Relaxed point defects in SrBe3O4 (P-62c)

Each is one defect in a periodic cell, named by the atoms that it adds and removes. Nearby atoms may have rearranged, and its site needn't be the most stable one. Unless it was free, the lattice is the bulk crystal's, which may come from another functional.

One O vacancy (Be42O55Sr14), relaxed in r2SCAN:
111
Lattice="-4.587 0 8.9173 -6.8805 -3.9725 -8.9173 16.0545 -3.9725 8.9173" pbc="T T T"
Be -6.875 -3.968 -8.897
Be -6.875 -3.968 -4.475
O -5.341 -3.978 -4.46
Be -2.29 -3.974 -4.451
O -3.057 -2.645 -4.455
Be -4.588 -2.652 -3.826
Sr 0.004 -5.3 -2.227
O -4.589 -2.647 -2.233
O -0.002 -2.646 -2.223
Sr -2.293 -1.323 -2.227
Be -4.586 -2.649 -0.638
Be 0.001 -2.646 -0.63
O 3.819 -6.619 -0.003
O -3.06 -5.302 -0.002
O 1.528 -5.302 -0.007
O 6.11 -5.304 0.001
O -9.928 -3.978 0.001
Be -6.877 -3.974 -0.003
O -5.344 -3.974 -0.006
Be -2.292 -3.972 -0.003
O -0.758 -3.971 0.003
Be 2.295 -3.974 -0.003
O 3.829 -3.974 -0.006
O -3.059 -2.645 -0.007
O 1.528 -2.646 0
O -0.764 -1.325 0.013
Be -4.588 -5.296 0.635
Be 0.007 -5.292 0.635
Be 4.581 -5.296 0.632
Be -2.293 -1.329 0.636
Be 2.298 -1.332 0.634
Sr 6.821 -6.653 2.231
Sr 2.29 -6.623 2.231
O -4.59 -5.283 2.231
O 0.017 -5.282 2.232
O 4.569 -5.295 2.229
Sr 4.592 -2.653 2.231
Sr -4.586 -2.65 2.231
Sr 0.004 -2.645 2.232
O -2.306 -1.339 2.233
O 2.305 -1.342 2.231
Be -4.588 -5.296 3.828
Be 0.007 -5.293 3.828
Be 4.581 -5.296 3.825
Be 9.176 -5.299 3.842
Be -2.293 -1.329 3.829
Be 2.298 -1.332 3.827
O 10.694 -5.307 4.448
Be 6.884 -3.98 4.441
O 8.423 -3.978 4.447
O 3.819 -6.619 4.46
O 8.408 -6.609 4.453
O -3.06 -5.301 4.464
O 1.528 -5.302 4.468
O 6.109 -5.304 4.456
O -5.344 -3.974 4.468
Be -2.292 -3.972 4.466
O -0.758 -3.971 4.463
Be 2.295 -3.974 4.463
O 3.829 -3.974 4.463
O -3.058 -2.644 4.471
O 1.529 -2.646 4.463
O 6.118 -2.649 4.454
O -5.353 -1.329 4.467
O -0.763 -1.325 4.453
O 3.824 -1.331 4.465
Be 2.293 -6.624 5.096
Be 6.88 -6.618 5.094
Be 4.592 -2.652 5.096
Be 9.178 -2.651 5.092
Be -4.586 -2.648 5.101
Be 0.003 -2.646 5.094
O 2.297 -6.626 6.691
O 6.881 -6.616 6.689
Sr 0.002 -5.297 6.689
Sr 4.588 -5.297 6.685
Sr 9.173 -5.298 6.694
O 4.593 -2.654 6.692
O 9.173 -2.658 6.687
O 0.004 -2.645 6.689
Sr -2.291 -1.324 6.691
Sr 2.296 -1.328 6.689
Be 2.293 -6.62 8.286
Be 6.88 -6.624 8.285
Be 0.004 -2.65 8.284
Be 4.593 -2.65 8.287
Be 9.172 -2.653 8.283
O 3.821 -6.609 8.928
O 8.41 -6.617 8.916
O 6.107 -5.307 8.929
O 10.701 -5.302 8.913
Be 2.298 -3.98 8.936
O 3.837 -3.978 8.929
Be 6.875 -3.973 8.938
O 8.411 -3.975 8.926
Be 11.467 -3.974 8.914
O 13.002 -3.975 8.918
O 1.531 -2.649 8.926
O 6.116 -2.64 8.923
O -0.763 -1.331 8.917
Be 4.588 -5.299 9.536
Be 9.179 -5.296 9.553
Sr 6.938 -6.66 11.148
O 9.191 -5.301 11.149
Sr 4.595 -2.584 11.148
Be 9.179 -5.297 12.745
Be 6.875 -3.973 13.36
O 8.411 -3.974 13.372
Be 11.468 -3.974 13.382
O 13.003 -3.975 13.383
O 6.116 -2.64 13.376
